Relaxed structures: I4/mmm Ca4Bi2O(001) on P42/mnm FeF2(001)

1 cell of Ca4Bi2O(001) on 1 of FeF2(001), with [100] along [100]; the film is strained by −2.2% and −2.2% in the plane and +1.3% along its normal. The learned potential PET-MAD placed the film on the substrate, for up to three pairs of terminations. DFT then relaxed up to 6 Å on each side of the interface, with the rest of the substrate held and the rest of the film rigid, and the same atoms of each slab alone.

The interface (6 Bi, 12 Ca, 28 F, 14 Fe and 3 O atoms), relaxed in r2SCAN+rVV10:
63
Lattice="4.6183 0 0 0 4.6183 0 0 0 60.48" pbc="T T F"
F 3.611 1.003 7.526
F 1.008 3.615 7.526
Fe 2.311 2.31 7.743
Fe 0 0.001 9.02
F 1.37 1.374 9.219
F 3.249 3.243 9.22
F 3.713 0.908 10.707
F 0.909 3.716 10.706
Fe 2.308 2.31 10.782
Fe 0 0 12.304
F 1.391 1.391 12.304
F 3.227 3.227 12.304
F 3.7 0.918 13.97
Fe 2.309 2.309 13.97
F 0.918 3.7 13.97
Fe 0 0 15.635
F 1.391 1.391 15.635
F 3.227 3.227 15.635
F 3.7 0.918 17.3
Fe 2.309 2.309 17.3
F 0.918 3.7 17.3
Fe 0 0 18.965
F 1.391 1.391 18.965
F 3.227 3.227 18.965
F 3.7 0.918 20.631
Fe 2.309 2.309 20.631
F 0.918 3.7 20.631
Fe 0 0 22.296
F 1.391 1.391 22.296
F 3.227 3.227 22.296
F 3.7 0.918 23.961
Fe 2.309 2.309 23.961
F 0.918 3.7 23.961
Fe 0 0 25.615
F 1.391 1.387 25.601
F 3.229 3.23 25.601
Fe 2.309 2.309 27.232
F 3.71 0.911 27.271
F 0.909 3.708 27.271
F 1.399 1.395 28.868
F 3.218 3.225 28.868
Fe 0 0 28.963
Ca 2.311 2.308 30.737
Bi 0.002 4.616 31.64
Ca 0.002 2.307 33.946
Ca 2.311 4.616 33.946
O 2.311 2.307 34.119
Bi 0.002 4.615 36.227
Ca 2.311 2.307 36.628
Ca 0.001 4.616 39.467
Bi 2.311 2.307 39.87
Ca 0.004 2.306 42.218
O 0.002 4.616 42.22
Ca 2.311 4.616 42.221
Bi 2.311 2.306 44.57
Ca 0.002 4.616 44.972
Ca 2.311 2.306 47.81
Bi 0.002 4.616 48.213
Ca 0 2.307 50.564
O 2.31 2.305 50.637
Ca 2.309 4.613 50.563
Bi 4.616 4.615 52.974
Ca 2.308 2.307 53.14

The strained slab of I4/mmm Ca4Bi2O(001) alone (6 Bi, 12 Ca and 3 O atoms), relaxed in r2SCAN+rVV10:
21
Lattice="4.6183 0 0 0 4.6183 0 0 0 35.84" pbc="T T F"
Ca 2.311 2.303 6.971
Bi 0.002 4.612 7.175
O 2.311 2.304 9.484
Ca 0.003 2.304 9.556
Ca 2.312 4.613 9.557
Bi 0.003 4.613 11.935
Ca 2.312 2.304 12.337
Ca 0.002 4.613 15.175
Bi 2.312 2.304 15.578
Ca 0.004 2.304 17.926
O 0.003 4.613 17.928
Ca 2.311 4.613 17.929
Bi 2.312 2.304 20.279
Ca 0.003 4.613 20.68
Ca 2.311 2.304 23.518
Bi 0.003 4.613 23.922
Ca 0.001 2.304 26.273
O 2.311 2.303 26.345
Ca 2.31 4.611 26.271
Bi 4.617 4.612 28.682
Ca 2.309 2.304 28.848
